Relaxed surfaces of LaYO4 (P21/m)

Miller indices refer to the conventional cell with roughly a = 6.7 Å, b = 3.8 Å, c = 6.4 Å, beta = 100.4°. A slab's termination, or an adsorbate's site, needn't be the most stable one. Unless it was free, the lattice is the bulk crystal's, which may come from another functional.

A (11-1) slab (12 La, 48 O and 12 Y atoms), relaxed in r2SCAN with the first 24 atoms held:
72
Lattice="7.6194 0 0 -2.929 7.1505 0 0 0 33.1274" pbc="T T F"
O -0.576 1.756 14.051
O -2.039 5.146 14.134
O 3.687 1.407 14.513
O 2.181 4.809 14.561
Y 5.402 3.063 14.938
La 3.891 6.661 14.896
Y 1.404 2.469 15.074
La -0.015 6.021 15.115
O 4.625 0.723 15.451
O 3.118 4.125 15.499
O 1.226 0.386 15.878
O -0.238 3.776 15.961
O 4.936 3.139 17.167
O 3.472 6.529 17.249
O 1.579 2.79 17.628
O 0.072 6.192 17.676
La 4.712 0.893 18.012
Y 3.294 4.446 18.053
La 0.806 0.254 18.231
Y -0.704 3.852 18.19
O 2.517 2.106 18.567
O 1.01 5.508 18.615
O 6.737 1.769 18.994
O 5.273 5.159 19.076
O 2.245 2.356 8.015
O 0.807 6.143 8.065
O 6.359 1.934 8.234
O 4.973 5.845 8.239
La 0.553 3.859 8.607
Y 2.059 0.286 8.788
La 4.213 3.207 8.866
Y 2.682 6.866 9.032
O -1.768 5.124 9.21
O -0.336 1.407 9.288
O 2.601 4.727 9.691
O 4.026 1.061 9.844
O 1.547 0.381 10.967
O 0.098 3.768 10.962
O 5.795 0.018 11.43
O 4.305 3.431 11.429
Y -0.109 1.696 11.808
La -1.606 5.265 11.758
Y 3.511 1.097 12.017
La 2.104 4.623 12.004
O 3.823 6.475 12.328
O 5.243 2.746 12.363
O 0.412 6.145 12.771
O 1.86 2.402 12.858
O 2.837 4.513 20.269
O 4.285 0.769 20.356
O 0.874 0.439 20.799
O -0.546 4.168 20.765
La 2.594 2.291 21.123
Y 1.186 5.818 21.11
Y 4.806 5.219 21.32
La 6.303 1.649 21.37
O 0.392 3.484 21.698
O -1.098 6.897 21.697
O 4.599 3.146 22.165
O 3.151 6.534 22.161
O 0.672 5.854 23.283
O 2.097 2.188 23.436
O 5.034 5.508 23.839
O 6.466 1.79 23.917
Y 2.016 0.048 24.096
La 0.485 3.707 24.261
Y 2.639 6.629 24.339
La 4.145 3.056 24.521
O -0.275 1.07 24.888
O -1.661 4.981 24.893
O 3.891 0.772 25.063
O 2.453 4.558 25.112
